Relaxed point defects in SeBi2Ca4 (Cc)

Each is one defect in a periodic cell, named by the atoms that it adds and removes. Nearby atoms may have rearranged, and its site needn't be the most stable one. Unless it was free, the lattice is the bulk crystal's, which may come from another functional.

One interstitial H atom (Bi16Ca32HSe8, charge +1), loosely relaxed in r2SCAN+rVV10:
57
Lattice="-9.3071 6.7131 -6.5439 9.3071 6.7131 6.5439 0.1037 0 -13.237" pbc="T T T"
Ca -6.156 7.715 -16.516
Bi -5.696 5.075 -14.811
Ca -2.859 3.366 -14.081
Se -4.572 9.395 -13.974
Ca -1.598 9.07 -13.288
Bi -2.2 5.933 -12.413
Ca -5.168 6.958 -12.341
Bi 1.322 8.411 -11.558
Ca -0.564 3.452 -10.847
Se 2.404 4.046 -10.746
Se -2.281 10.748 -10.719
Ca 0.664 11.085 -9.982
Ca -4.016 4.349 -9.928
Ca -1.554 7.75 -9.914
Ca 1.714 6.467 -9.152
Bi 0.097 0.86 -9.134
Bi -4.592 7.568 -9.097
Ca -7.542 6.527 -9.025
Bi 4.669 7.497 -8.912
Bi -1.086 5.065 -8.206
Ca 1.758 3.318 -7.57
Ca -2.95 10.032 -7.512
Se 0.008 9.468 -7.43
Ca -1.71 2.41 -6.628
Ca -3.885 5.753 -6.602
Ca 2.9 9.237 -6.631
Ca 0.753 12.496 -6.629
Ca 5.68 5.546 -6.495
Bi 2.552 6.002 -6.01
Ca 8.879 7.027 -5.853
Bi -6.936 5.91 -5.782
Ca -0.474 7.011 -5.811
Bi 5.927 8.391 -4.985
Bi 1.203 1.723 -4.927
Bi -3.434 8.394 -4.887
Ca 4.032 3.414 -4.273
Ca -0.625 10.166 -4.239
Se 2.347 10.8 -4.122
Se -2.345 4.003 -4.032
Ca 3.13 7.719 -3.375
Ca 0.577 4.336 -3.322
Bi 0.084 7.545 -2.564
Ca 6.467 6.504 -2.505
Ca -2.886 6.49 -2.449
Bi 3.553 5.062 -1.677
Bi -1.1 11.774 -1.595
Ca 1.728 10.038 -0.971
Se 4.672 9.422 -0.863
Se -0.008 2.735 -0.794
Ca 2.932 2.409 -0.06
Ca 0.746 5.741 -0.022
Bi 7.003 5.906 0.775
Ca 4.081 6.979 0.753
Ca 4.009 10.173 2.334
H 5.147 8.142 2.543
Ca 5.215 4.287 3.274
Ca 7.672 7.716 3.256
